Relaxed structures: Fm-3m Cu(100) on I4/mmm VNi3(001)

2 cells of Cu(100) on 1 of VNi3(001), with [010] along [100]; the film is strained by −2.4% and −2.4% in the plane and +3.0% along its normal. The learned potential PET-MAD placed the film on the substrate, for up to three pairs of terminations. DFT then relaxed up to 6 Å on each side of the interface, with the rest of the substrate held and the rest of the film rigid, and the same atoms of each slab alone.

The interface (14 Cu, 12 Ni and 4 V atoms), relaxed in r2SCAN+rVV10:
30
Lattice="3.484 0 0 0 3.484 0 0 0 38.4" pbc="T T F"
Ni 1.743 0 6.702
Ni 0.002 1.743 6.702
V 1.743 1.743 8.349
Ni 0 0 8.356
Ni 0.001 1.741 10.144
Ni 1.743 3.484 10.144
V 0 0 11.9
Ni 1.742 1.742 11.9
Ni 1.742 0 13.677
Ni 0 1.742 13.677
V 1.742 1.742 15.426
Ni 0.001 0 15.451
Ni 1.743 0 17.231
Ni 0.001 1.742 17.231
V 0.001 0.001 18.933
Ni 1.744 1.743 19.028
Cu 1.744 0.001 20.858
Cu 0.002 1.743 20.858
Cu 0.003 0.001 22.708
Cu 1.745 1.743 22.687
Cu 1.745 0.001 24.519
Cu 0.003 1.743 24.519
Cu 0.003 0.001 26.341
Cu 1.745 1.743 26.341
Cu 1.745 0.002 28.152
Cu 0.003 1.744 28.152
Cu 0.001 0 29.977
Cu 1.743 1.742 29.977
Cu 1.743 0 31.752
Cu 0.001 1.742 31.752

The slab of I4/mmm VNi3(001) alone (12 Ni and 4 V atoms), relaxed in r2SCAN+rVV10:
16
Lattice="3.484 0 0 0 3.484 0 0 0 25.6" pbc="T T F"
Ni 1.743 0 6.658
Ni 0.002 1.743 6.659
Ni 0 0 8.313
V 1.743 1.743 8.306
Ni 0.001 1.741 10.1
Ni 1.743 3.484 10.1
V 0 0 11.856
Ni 1.742 1.742 11.856
Ni 1.742 0 13.634
Ni 0 1.742 13.634
Ni 0.001 0 15.408
V 1.741 1.742 15.387
Ni 1.742 0 17.189
Ni 0.001 1.742 17.189
Ni 1.743 1.742 18.876
V 0.001 3.482 18.966

The strained slab of Fm-3m Cu(100) alone (14 Cu atoms), relaxed in r2SCAN+rVV10:
14
Lattice="3.484 0 0 0 3.484 0 0 0 24" pbc="T T F"
Cu 1.745 0.001 6.588
Cu 0.004 1.743 6.587
Cu 0.004 0.002 8.366
Cu 1.746 1.744 8.365
Cu 1.747 0.002 10.19
Cu 0.005 1.744 10.192
Cu 0.006 0.001 12.001
Cu 1.748 1.743 12.001
Cu 1.748 0.002 13.812
Cu 0.006 1.744 13.812
Cu 0.003 0 15.637
Cu 1.746 1.742 15.637
Cu 1.746 0 17.413
Cu 0.003 1.742 17.413

The interface (14 Cu, 12 Ni and 4 V atoms), relaxed in r2SCAN+rVV10:
30
Lattice="3.484 0 0 0 3.484 0 0 0 38.4" pbc="T T F"
V 0.002 0.002 6.723
Ni 1.742 1.743 6.772
Ni 1.742 0 8.484
Ni 0.001 1.742 8.484
Ni 0.001 0.002 10.267
V 1.74 1.743 10.281
Ni 1.742 0 12.036
Ni 0 1.742 12.036
V 0 0 13.813
Ni 1.742 1.742 13.813
Ni 1.743 0 15.571
Ni 0.001 1.742 15.571
V 1.743 1.742 17.347
Ni 0.002 0 17.361
Ni 1.744 0 19.055
Ni 0.002 1.742 19.055
Cu 0.002 0 20.836
Cu 1.744 1.742 20.866
Cu 1.745 0 22.669
Cu 0.003 1.742 22.669
Cu 0.003 0 24.49
Cu 1.746 1.742 24.494
Cu 1.746 0 26.316
Cu 0.004 1.742 26.316
Cu 0.004 0.001 28.127
Cu 1.746 1.743 28.127
Cu 0.002 1.741 29.952
Cu 1.744 3.483 29.952
Cu 1.743 1.741 31.727
Cu 0.002 3.483 31.727

The slab of I4/mmm VNi3(001) alone (12 Ni and 4 V atoms), relaxed in r2SCAN+rVV10:
16
Lattice="3.484 0 0 0 3.484 0 0 0 25.6" pbc="T T F"
V 0.002 0.002 6.656
Ni 1.742 1.743 6.705
Ni 1.742 0 8.417
Ni 0.001 1.742 8.417
Ni 0.001 0.002 10.2
V 1.74 1.743 10.215
Ni 1.742 0 11.969
Ni 0 1.742 11.969
V 0 0 13.747
Ni 1.742 1.742 13.747
Ni 1.742 0 15.505
Ni 0 1.742 15.505
Ni 0 0 17.316
V 1.742 1.742 17.284
Ni 1.742 0 18.953
Ni 0 1.742 18.953
